Relaxed point defects in BeZn3Te4 (I-42m)

Each is one defect in a periodic cell, named by the atoms that it adds and removes. Nearby atoms may have rearranged, and its site needn't be the most stable one. Unless it was free, the lattice is the bulk crystal's, which may come from another functional.

Be in place of one Te atom (Be7Te23Zn18, charge -2), loosely relaxed in r2SCAN:
48
Lattice="3.0012 -9.0037 -5.9888 3.0012 9.0037 -5.9888 9.0037 -3.0012 5.9888" pbc="T T T"
Zn 6.291 2.444 -8.969
Zn 6.009 -2.998 -8.86
Te 7.652 -1.475 -7.513
Te 4.503 -4.556 -7.316
Te 4.401 1.533 -7.335
Be 3.038 -3.135 -5.953
Be 8.949 -2.953 -6.038
Zn 6.033 -0.111 -5.992
Zn 12.03 -0.035 -5.989
Be 2.998 2.998 -5.948
Zn 6.008 -6.486 -5.758
Be 4.115 -7.502 -4.923
Te 7.602 -4.455 -4.616
Te 7.608 1.565 -4.562
Te 13.606 -4.428 -4.545
Te 4.437 -1.658 -4.522
Te 10.432 -1.596 -4.545
Te 4.421 4.446 -4.532
Zn 5.693 -7.531 -3.385
Zn 9.029 -5.961 -3.001
Zn 6.027 -3.116 -2.978
Zn 12.037 -3.029 -2.976
Zn 3.013 -0.057 -2.976
Zn 9.016 -0.01 -2.98
Zn 6.035 3.008 -3.02
Te 10.498 -10.598 -1.526
Te 4.673 1.359 -1.503
Te 7.424 4.611 -1.452
Te 7.425 -7.349 -1.42
Te 4.533 -4.6 -1.395
Te 10.642 -4.644 -1.393
Te 7.462 -1.493 -1.43
Te 1.377 -1.407 -1.432
Te 10.593 1.423 -1.42
Be 11.97 -11.884 -0.036
Be 6.027 -5.938 0.023
Zn 9.044 -3.053 0.02
Zn 3.016 -2.929 0.023
Be 6.001 -0.082 -0.016
Zn 9.005 3.032 0.03
Te 4.415 -1.233 1.449
Te 7.428 1.405 1.423
Te 10.688 -7.61 1.501
Te 7.434 -4.569 1.486
Te 10.583 -1.434 1.471
Zn 5.868 -2.885 2.879
Zn 9.092 -6.059 2.979
Zn 9.005 0.026 3.04

Be in place of one Te atom (Be7Te23Zn18, charge -4), loosely relaxed in r2SCAN:
48
Lattice="3.0012 -9.0037 -5.9888 3.0012 9.0037 -5.9888 9.0037 -3.0012 5.9888" pbc="T T T"
Zn 5.985 -2.939 -8.9
Te 4.453 -4.4 -7.366
Te 7.654 -1.544 -7.412
Te 4.463 1.674 -7.398
Be 3.025 -8.959 -6
Zn 6.008 0.001 -6.041
Be 3.008 2.988 -5.951
Be 8.974 -2.994 -5.948
Zn 5.575 -6.393 -5.346
Be 4.152 -7.865 -4.695
Te 7.58 -4.437 -4.562
Te 13.595 -4.394 -4.575
Te 10.476 -1.55 -4.555
Te 7.613 1.599 -4.566
Te 4.444 -1.556 -4.537
Te 4.426 4.449 -4.513
Zn 5.642 -8.514 -3.316
Zn 3.496 -6.349 -3.349
Zn 8.957 -5.968 -2.958
Zn 6.032 -3.036 -2.981
Zn 12.097 -2.926 -2.964
Zn 9.049 0.021 -3
Zn 5.998 2.954 -2.954
Zn 3.053 0.014 -2.913
Te 10.572 -10.589 -1.453
Te 7.408 -7.434 -1.435
Te 4.574 -4.594 -1.445
Te 10.608 -4.534 -1.448
Te 1.398 -1.425 -1.444
Te 7.463 -1.409 -1.438
Te 4.577 1.459 -1.371
Te 10.597 1.456 -1.413
Te 7.435 4.601 -1.432
Zn 9.064 -8.928 -0.015
Be 6.047 -5.96 -0.029
Be 12 -5.988 -0.022
Zn 3.042 -2.978 -0.007
Zn 9.034 -2.988 0.016
Be 5.972 -0.029 -0.025
Zn 8.982 3.023 0.091
Te 10.645 -7.418 1.43
Te 7.433 -4.565 1.441
Te 4.551 -1.382 1.427
Te 10.574 -1.402 1.498
Te 7.384 1.409 1.457
Zn 9.087 -6.007 2.934
Zn 5.982 -2.915 2.943
Zn 9.002 0.074 3.08

Be in place of one Te atom (Be7Te23Zn18, charge +1, atomic moments summing to 0.5 μB), relaxed in r2SCAN:
48
Lattice="3.0012 -9.0037 -5.9888 3.0012 9.0037 -5.9888 9.0037 -3.0012 5.9888" pbc="T T T"
Zn 6.124 2.667 -9.088
Zn 6.009 -3.115 -8.926
Te 7.547 -1.53 -7.502
Te 4.416 1.555 -7.458
Te 4.487 -4.54 -7.295
Be 9.06 -2.911 -6.101
Be 3.045 -3.046 -5.997
Zn 12.049 -0.083 -5.97
Zn 5.973 -0.023 -6
Zn 5.873 6.017 -5.959
Zn 5.957 -6.1 -5.512
Te 7.711 -4.273 -4.588
Te 10.414 -1.539 -4.584
Te 7.533 1.589 -4.57
Te 4.407 4.368 -4.576
Te 13.558 -4.492 -4.53
Te 4.416 -1.574 -4.538
Zn 5.657 -8.804 -3.169
Be 5.468 -6.466 -3.194
Zn 12 2.889 -3.083
Zn 8.896 6.002 -3.089
Zn 9.064 -5.908 -3.038
Zn 11.975 -2.992 -3.026
Zn 6.097 -2.912 -3.042
Zn 8.959 0.022 -3.013
Zn 3.037 0.064 -2.994
Zn 5.941 2.962 -2.946
Te 4.648 -4.611 -1.56
Te 10.544 -10.606 -1.533
Te 7.364 -7.353 -1.549
Te 1.401 -1.465 -1.537
Te 10.563 1.414 -1.463
Te 7.416 4.577 -1.472
Te 10.623 -4.589 -1.415
Te 7.423 -1.386 -1.396
Te 4.478 1.474 -1.308
Be 11.604 5.59 -0.381
Be 5.991 -5.991 -0.002
Zn 9.017 -3.003 -0.01
Be 5.945 0.011 -0.006
Be 11.983 -0.011 -0.05
Zn 8.953 2.961 -0.017
Te 10.675 -7.557 1.406
Te 7.422 -4.582 1.408
Te 10.59 -1.416 1.414
Te 4.417 -1.35 1.402
Te 7.405 1.406 1.45
Zn 9.064 0.036 2.99

Be in place of one Te atom (Be7Te23Zn18, charge +3, atomic moments summing to 0.4 μB), relaxed in r2SCAN:
48
Lattice="3.0012 -9.0037 -5.9888 3.0012 9.0037 -5.9888 9.0037 -3.0012 5.9888" pbc="T T T"
Zn 5.97 -3.148 -9
Zn 9.243 -0.337 -8.784
Zn 5.644 3.265 -8.776
Te 7.482 -1.613 -7.461
Te 4.366 1.51 -7.467
Te 4.432 -4.519 -7.337
Be 9.064 -2.932 -6.14
Be 3.038 -2.993 -6.036
Zn 5.979 0.014 -5.978
Be 8.927 2.951 -5.965
Zn 12.113 -0.196 -5.92
Zn 5.766 6.076 -5.892
Zn 6.007 -5.997 -5.784
Te 4.392 -1.555 -4.57
Te 10.366 -1.559 -4.597
Te 4.388 4.327 -4.589
Te 13.549 -4.504 -4.546
Te 7.671 -4.321 -4.492
Te 7.509 1.572 -4.547
Be 6.124 -5.874 -3.22
Zn 11.945 -3.02 -3.088
Zn 11.912 2.93 -3.076
Zn 8.938 5.899 -3.081
Zn 9.159 -5.981 -3.024
Zn 6.021 -2.825 -3.03
Zn 8.958 0.025 -3.008
Zn 2.986 0.054 -3.019
Zn 5.928 2.962 -2.947
Te 7.347 -7.364 -1.557
Te 4.637 -4.641 -1.576
Te 1.381 -1.471 -1.552
Te 10.544 -10.641 -1.547
Te 10.556 1.397 -1.466
Te 7.402 4.542 -1.459
Te 10.602 -4.562 -1.427
Te 7.419 -1.385 -1.416
Te 4.475 1.429 -1.34
Be 11.598 5.573 -0.389
Be 11.944 -0.05 -0.055
Zn 8.974 -3.005 -0.015
Be 5.976 0.021 -0.027
Zn 8.963 2.938 -0.019
Te 10.545 -7.424 1.317
Te 4.549 -1.482 1.332
Te 7.392 -4.618 1.359
Te 10.552 -1.441 1.401
Te 7.419 1.373 1.437
Zn 9.049 -0.016 2.976

Be in place of one Te atom (Be7Te23Zn18, charge -1, atomic moments summing to 0.5 μB), loosely relaxed in r2SCAN:
48
Lattice="3.0012 -9.0037 -5.9888 3.0012 9.0037 -5.9888 9.0037 -3.0012 5.9888" pbc="T T T"
Zn 6.057 2.587 -9.205
Zn 6.027 -3.066 -8.791
Te 7.648 -1.464 -7.535
Te 4.414 1.562 -7.376
Te 4.492 -4.642 -7.199
Be 8.967 -2.922 -6.045
Zn 6.023 -0.081 -6.017
Be 3.001 3 -5.962
Be 3.022 -3.106 -5.915
Be 14.922 -2.944 -5.895
Zn 6.165 -6.339 -5.662
Be 4.207 -7.42 -4.889
Te 7.634 -4.394 -4.556
Te 10.437 -1.575 -4.559
Te 7.591 1.563 -4.573
Te 13.592 -4.466 -4.458
Te 4.438 -1.621 -4.521
Te 4.409 4.43 -4.515
Zn 6.139 -8.073 -3.744
Zn 9.044 -5.961 -2.97
Zn 5.991 -3.071 -2.953
Zn 12.008 -3 -2.953
Zn 3.019 -0.025 -2.963
Zn 9.012 -0.003 -2.995
Zn 6.048 3.009 -3.016
Zn 11.988 3.03 -2.974
Te 7.371 -7.367 -1.495
Te 4.479 -4.653 -1.499
Te 4.677 1.388 -1.471
Te 10.52 -10.587 -1.425
Te 10.644 -4.633 -1.381
Te 7.469 -1.477 -1.431
Te 1.373 -1.371 -1.393
Te 10.575 1.425 -1.412
Te 7.423 4.599 -1.418
Zn 8.966 -8.962 -0.02
Be 5.953 -5.957 -0.036
Zn 2.976 -3.005 -0.032
Zn 9.038 -3.042 0.026
Be 6.045 -0.058 -0.024
Zn 9.011 3.013 0.047
Te 7.375 -4.55 1.439
Te 4.479 -1.323 1.396
Te 10.548 -7.467 1.488
Te 10.589 -1.434 1.468
Te 7.446 1.4 1.468
Zn 5.911 -2.931 2.967
Zn 9.023 -0.018 3.059

Be in place of one Te atom (Be7Te23Zn18, charge -3, atomic moments summing to 0.5 μB), relaxed in r2SCAN:
48
Lattice="3.0012 -9.0037 -5.9888 3.0012 9.0037 -5.9888 9.0037 -3.0012 5.9888" pbc="T T T"
Zn 6.398 2.459 -9.07
Zn 5.984 -2.949 -8.895
Te 7.655 -1.485 -7.488
Te 4.489 -4.467 -7.358
Te 4.418 1.584 -7.373
Be 3.016 -3.073 -5.987
Be 8.962 -2.968 -6.013
Zn 6.02 -0.055 -6.014
Be 3.003 2.996 -5.959
Zn 5.866 -6.478 -5.582
Be 4.149 -7.639 -4.841
Te 7.591 -4.446 -4.604
Te 13.588 -4.411 -4.575
Te 10.452 -1.574 -4.562
Te 7.613 1.581 -4.565
Te 4.438 -1.611 -4.536
Te 4.416 4.453 -4.531
Zn 5.635 -8.117 -3.317
Zn 8.994 -5.961 -2.99
Zn 6.03 -3.081 -2.993
Zn 12.046 -2.996 -2.982
Zn 3.023 -0.02 -2.96
Zn 9.034 -0.004 -2.994
Zn 6.018 2.996 -3.002
Te 10.532 -10.596 -1.486
Te 4.631 1.411 -1.457
Te 7.43 -7.383 -1.425
Te 4.558 -4.609 -1.43
Te 10.613 -4.591 -1.414
Te 7.456 -1.454 -1.436
Te 1.382 -1.417 -1.446
Te 10.595 1.437 -1.427
Te 7.431 4.607 -1.449
Be 12.005 -11.924 -0.005
Zn 9.051 -8.969 -0.007
Be 6.041 -5.95 -0.003
Zn 3.024 -2.961 -0.009
Zn 9.031 -3.015 0.024
Be 5.983 -0.052 -0.025
Zn 8.995 3.015 0.048
Te 4.466 -1.304 1.433
Te 7.409 1.401 1.438
Te 10.675 -7.521 1.475
Te 7.43 -4.564 1.463
Te 10.579 -1.412 1.475
Zn 9.093 -6.039 2.939
Zn 5.926 -2.894 2.908
Zn 9.01 0.04 3.064

Te in place of one Zn atom (Be12Te49Zn35, charge +2), relaxed in r2SCAN:
96
Lattice="-9.0037 -9.0037 -5.9888 9.0037 -9.0037 -5.9888 6.0025 -6.0025 11.9776" pbc="T T T"
Te 1.427 -16.582 -10.558
Zn 0.077 -14.923 -9.067
Te 1.774 -19.768 -7.597
Te -1.759 -16.238 -7.599
Te -4.44 -13.557 -7.435
Te 1.583 -13.565 -7.421
Be 3.079 -14.928 -6.052
Te 0.004 -18.008 -5.997
Zn -6.028 -11.973 -5.995
Zn 0.004 -11.976 -5.994
Zn 6.017 -11.99 -6.027
Be 2.997 -9.019 -5.991
Be -3.069 -14.935 -5.939
Te 4.44 -19.583 -4.556
Te -1.579 -13.566 -4.563
Te -4.393 -10.433 -4.579
Te 1.576 -10.42 -4.551
Te 7.59 -10.421 -4.558
Te -1.578 -7.581 -4.558
Te 4.397 -7.567 -4.57
Te 4.445 -13.558 -4.545
Te 1.768 -16.246 -4.396
Zn 8.939 -12.088 -3.067
Zn 5.92 -9.071 -3.066
Zn -5.914 -8.93 -3.076
Zn 6.015 -15.028 -3.015
Zn -2.979 -11.982 -2.982
Zn 2.977 -11.998 -3
Zn -0.006 -8.997 -2.995
Zn -2.977 -5.982 -3.02
Zn 2.986 -5.992 -2.994
Zn 3.077 -18.076 -2.916
Zn -0.063 -14.926 -2.929
Te 4.588 -22.582 -1.44
Te -1.413 -16.585 -1.43
Te 4.601 -16.569 -1.415
Te -4.551 -13.447 -1.448
Te 1.429 -13.406 -1.404
Te 7.422 -13.447 -1.433
Te -1.414 -10.571 -1.429
Te 4.559 -10.582 -1.428
Te -4.561 -7.411 -1.44
Te 1.419 -7.422 -1.446
Te -1.416 -4.577 -1.439
Be 5.932 -12.074 -0.063
Be 6.024 -18.003 -0.001
Zn 2.985 -15.028 0.009
Zn 9.012 -15.035 0.004
Be -0.01 -11.986 0.018
Zn -2.982 -8.99 -0.004
Zn 2.964 -8.996 0.005
Be -0.004 -6.011 -0.019
Be -5.926 -12.071 0.052
Te 4.568 -19.405 1.412
Te 1.412 -16.59 1.436
Te 7.43 -16.587 1.437
Te -1.415 -13.424 1.44
Te 4.562 -13.437 1.446
Te 10.592 -13.439 1.431
Te 1.416 -10.574 1.444
Te -1.408 -7.425 1.429
Te 4.571 -7.422 1.429
Te 1.434 -4.599 1.41
Te 7.24 -10.76 1.596
Zn 3.011 -17.986 2.994
Zn 9.016 -17.999 2.986
Zn 0.007 -14.998 2.997
Zn 6.01 -15.018 2.988
Zn 12.022 -15.013 3.007
Zn -2.986 -12.006 3.003
Zn 2.98 -11.991 3.002
Zn -0.005 -8.999 3.003
Zn 2.992 -6.005 3.002
Zn 9.075 -12.076 3.058
Zn 5.92 -8.936 3.073
Te -1.586 -16.409 4.549
Te 4.428 -16.42 4.55
Te 10.424 -16.423 4.549
Te 1.576 -13.577 4.556
Te 7.573 -13.601 4.565
Te -1.583 -10.422 4.553
Te 4.405 -10.435 4.58
Te 10.426 -10.425 4.564
Te 1.583 -7.582 4.552
Be -3.001 -14.996 5.978
Be 3.015 -14.989 5.971
Zn 0.013 -11.979 5.976
Zn 6.008 -12.009 6.007
Zn 12.02 -12.023 5.989
Be 2.991 -8.995 6.002
Be 9.002 -9.009 6.004
Zn 6.014 -6.012 6.028
Te 1.581 -10.42 7.427
Te 7.576 -10.416 7.424
Te 4.422 -7.582 7.426
Zn 6.003 -8.991 8.989

One Zn vacancy (Be12Te48Zn35, charge -2), relaxed in r2SCAN:
95
Lattice="-9.0037 -9.0037 -5.9888 9.0037 -9.0037 -5.9888 6.0025 -6.0025 11.9776" pbc="T T T"
Te 1.405 -16.589 -10.503
Zn -0.101 -15.054 -8.915
Te 1.57 -13.593 -7.425
Zn -0.009 -12.028 -5.988
Be -3.014 -9.015 -5.99
Be 8.991 -8.997 -5.959
Be 2.975 -15.025 -5.933
Zn 6.016 -11.982 -5.941
Te 1.524 -16.484 -4.676
Te 4.402 -19.593 -4.556
Te -1.586 -13.601 -4.564
Te 1.574 -10.433 -4.56
Te -1.586 -7.582 -4.562
Te 4.415 -7.578 -4.56
Te 4.428 -13.571 -4.548
Te -4.434 -10.418 -4.55
Te 7.586 -10.411 -4.514
Zn 2.94 -17.918 -3.07
Zn 0.085 -15.059 -3.082
Zn 6 -14.988 -2.978
Zn -3.004 -12.026 -3.02
Zn 3.008 -12 -2.978
Zn -0.003 -9.009 -2.999
Zn -3.017 -6.014 -2.98
Zn 3 -5.998 -2.999
Zn 9.085 -11.95 -2.922
Zn -6.063 -9.093 -2.918
Zn 6.044 -8.909 -2.928
Te 4.573 -16.591 -1.444
Te 1.407 -13.434 -1.446
Te 7.421 -13.413 -1.434
Te -1.428 -10.589 -1.443
Te 4.594 -10.582 -1.437
Te -4.596 -7.428 -1.433
Te 1.414 -7.43 -1.437
Te -1.43 -4.573 -1.435
Te 4.554 -4.562 -1.441
Te 10.523 -10.531 -1.321
Te 7.468 -7.476 -1.329
Be 6.014 -6.025 -0.067
Be 5.988 -18.004 -0.003
Zn 2.994 -15.011 -0.013
Zn 8.989 -14.984 0.005
Be -0.002 -12.014 -0.008
Zn -3.028 -9.019 -0.003
Zn 3.026 -9.012 -0.005
Be -0.004 -6.003 0.001
Zn 2.987 -2.996 0.01
Be 6.017 -11.988 0.06
Te 7.473 -10.535 1.317
Te 4.579 -19.43 1.427
Te 1.408 -16.598 1.421
Te 7.419 -16.588 1.437
Te -1.427 -13.44 1.428
Te 4.559 -13.447 1.435
Te 10.572 -13.416 1.438
Te 1.414 -10.581 1.429
Te -1.432 -7.431 1.431
Te 4.591 -7.436 1.43
Te 1.405 -4.582 1.439
Zn 8.902 -11.95 2.928
Zn 6.054 -9.106 2.918
Zn 2.993 -18.02 2.981
Zn 8.989 -18.016 3.009
Zn -0.005 -15.022 2.986
Zn 5.992 -15.001 2.998
Zn 11.994 -14.988 2.986
Zn -3.021 -12.007 2.979
Zn 2.999 -12.011 2.99
Zn -0.005 -9.005 2.997
Zn 3.013 -6.015 2.972
Te 4.414 -16.433 4.548
Te 7.58 -13.591 4.55
Te 4.41 -10.426 4.546
Te 10.412 -10.423 4.513
Te 7.586 -7.595 4.504
Te 4.43 -4.441 4.541
Te 10.428 -16.429 4.557
Te 1.567 -13.587 4.551
Te 13.578 -13.579 4.563
Te -1.587 -10.433 4.557
Te 1.567 -7.577 4.556
Be 8.994 -9.009 5.95
Zn 6.019 -6.026 5.939
Be 2.972 -2.989 5.924
Be 8.998 -15.003 5.989
Zn -0.032 -12.032 6.016
Zn 5.993 -12.011 5.966
Zn 11.974 -11.973 5.974
Be 2.993 -9.009 5.983
Te 1.571 -10.427 7.423
Te 7.575 -10.429 7.409
Te 4.42 -7.583 7.419
Zn 6.003 -9.004 8.979
Te 7.407 -7.414 10.546
